Relaxed point defects in ThK2S3 (C2/m)

Each is one defect in a periodic cell, named by the atoms that it adds and removes. Nearby atoms may have rearranged, and its site needn't be the most stable one. Unless it was free, the lattice is the bulk crystal's, which may come from another functional.

One interstitial H atom (HK16S24Th8, charge +1), loosely relaxed in r2SCAN+rVV10:
49
Lattice="-6.1694 -6.3925 7.2653 -6.1694 6.3925 7.2653 -8.622 -6.3925 -7.2446" pbc="T T T"
K -9.853 -6.356 -3.657
K -6.192 -4.515 -3.428
S -12.485 -10.387 -1.511
S -12.074 -6.38 -1.539
S -8.77 -4.034 -1.54
S -12.483 -2.363 -1.538
S -5.066 -2.368 -1.538
Th -10.972 -8.488 -0.123
Th -11.094 -4.23 0.011
Th -14.793 -2.169 0.03
Th -7.394 -2.146 0.017
K -3.716 -0.011 0.026
H -12.698 -9.95 1.547
S -10.126 -6.409 1.507
S -6.432 0.009 1.54
S -13.802 0.056 1.495
S -13.405 -8.766 1.646
S -13.422 -4.055 1.573
S -6.018 -4.024 1.576
S -9.732 -2.353 1.559
K -16.004 -4.436 3.635
K -8.646 -4.416 3.605
K -12.297 -1.976 3.621
K -4.935 -1.958 3.616
K -8.654 0.01 3.632
K -4.951 1.974 3.632
K -16.122 -8.373 3.72
K -12.242 -6.34 3.718
S -14.531 -6.392 5.74
S -7.2 -6.435 5.696
S -11.233 -4.027 5.723
S -7.551 -2.36 5.688
S -14.87 -2.334 5.659
S -7.543 2.368 5.716
S -10.836 -0.001 5.772
Th -6.264 -4.324 7.14
K -17.259 -6.391 7.247
K -6.176 0.009 7.207
Th -13.55 -4.257 7.271
Th -9.876 -2.14 7.28
K -13.545 0.011 7.303
Th -9.858 2.152 7.296
S -15.948 -4.002 8.771
S -8.464 -4.026 8.806
S -12.199 -2.372 8.829
S -8.855 -0.011 8.799
S -8.478 4.036 8.841
K -14.831 -2.008 10.888
K -11.112 -0.012 10.876

One interstitial H atom (HK16S24Th8, charge -1), loosely relaxed in r2SCAN+rVV10:
49
Lattice="-6.1694 -6.3925 7.2653 -6.1694 6.3925 7.2653 -8.622 -6.3925 -7.2446" pbc="T T T"
K -9.852 -6.396 -3.594
K -6.195 -4.431 -3.637
S -12.525 -10.447 -1.547
S -12.061 -6.386 -1.487
S -8.741 -4.058 -1.51
S -12.441 -2.382 -1.512
S -5.061 -2.388 -1.545
Th -11.165 -8.583 0.018
Th -11.07 -4.255 0.045
Th -14.786 -2.155 0.023
Th -7.368 -2.168 0.03
K -11.134 0.002 0.026
K -14.744 -6.338 0.094
S -13.878 0.021 1.503
S -6.385 -0.005 1.514
S -13.471 -8.783 1.558
S -10.115 -6.423 1.551
S -6.007 -4.066 1.574
S -13.391 -4.016 1.612
S -9.703 -2.356 1.587
K -12.345 -6.432 3.645
K -4.883 -1.964 3.614
K -12.358 -1.936 3.642
K -8.611 0.04 3.625
K -15.987 -8.326 3.7
K -16.061 -4.438 3.654
K -8.618 -4.365 3.733
K -4.928 1.967 3.656
S -11.334 -4.071 5.625
S -7.361 -2.063 5.619
S -7.124 -6.497 5.655
S -14.983 -2.374 5.721
S -10.829 -0.062 5.731
S -7.531 2.348 5.707
S -14.558 -6.416 5.776
H -8.551 -4.147 6.515
Th -6.385 -4.227 7.175
Th -9.737 -2.335 7.174
K -9.821 -6.352 7.258
Th -13.568 -4.24 7.265
K -13.537 -0.053 7.296
Th -9.853 2.071 7.257
S -15.91 -4.05 8.831
S -12.137 -2.423 8.783
S -8.864 -0.062 8.759
S -8.5 4.001 8.809
S -8.467 -3.996 9.09
K -14.799 -2.01 10.886
K -11.066 -0.067 10.862

One interstitial H atom (HK16S24Th8, atomic moments summing to 0.6 μB), loosely relaxed in r2SCAN+rVV10:
49
Lattice="-6.1694 -6.3925 7.2653 -6.1694 6.3925 7.2653 -8.622 -6.3925 -7.2446" pbc="T T T"
K -9.875 -6.402 -3.605
K -6.167 -4.411 -3.61
S -12.479 -10.404 -1.652
S -5.074 -2.349 -1.552
S -12.079 -6.415 -1.485
S -8.777 -4.042 -1.547
S -12.471 -2.359 -1.531
Th -14.742 -10.634 0.021
Th -11.107 -8.601 0.022
Th -11.099 -4.249 0.023
Th -14.79 -2.161 0.029
Th -7.403 -2.164 0.009
K -3.687 0.005 0.012
H -12.613 -10.154 1.026
S -10.127 -6.415 1.534
S -6.419 0.001 1.525
S -13.42 -4.04 1.587
S -6.029 -4.037 1.566
S -9.726 -2.358 1.574
S -13.822 -0.017 1.566
S -13.501 -8.598 1.666
K -16.017 -4.42 3.644
K -8.622 -4.415 3.647
K -4.949 -1.947 3.612
K -8.63 -0.004 3.643
K -4.929 1.971 3.643
K -16.085 -8.359 3.693
K -12.307 -6.348 3.688
K -12.327 -1.978 3.652
S -11.233 -4.028 5.726
S -14.955 -2.361 5.731
S -7.524 -2.359 5.716
S -7.556 2.377 5.702
S -14.55 -6.388 5.772
S -7.134 -6.384 5.761
S -10.842 -0.004 5.753
K -6.192 0.035 7.228
K -17.283 -6.365 7.288
Th -13.562 -4.226 7.284
Th -9.842 -2.158 7.278
K -13.567 -0.006 7.278
Th -9.877 2.158 7.271
S -8.462 -4.035 8.83
S -12.173 -2.359 8.838
S -8.885 0.008 8.791
S -8.497 4.034 8.826
S -15.866 -4.037 8.867
K -14.794 -1.956 10.907
K -11.112 0.002 10.889
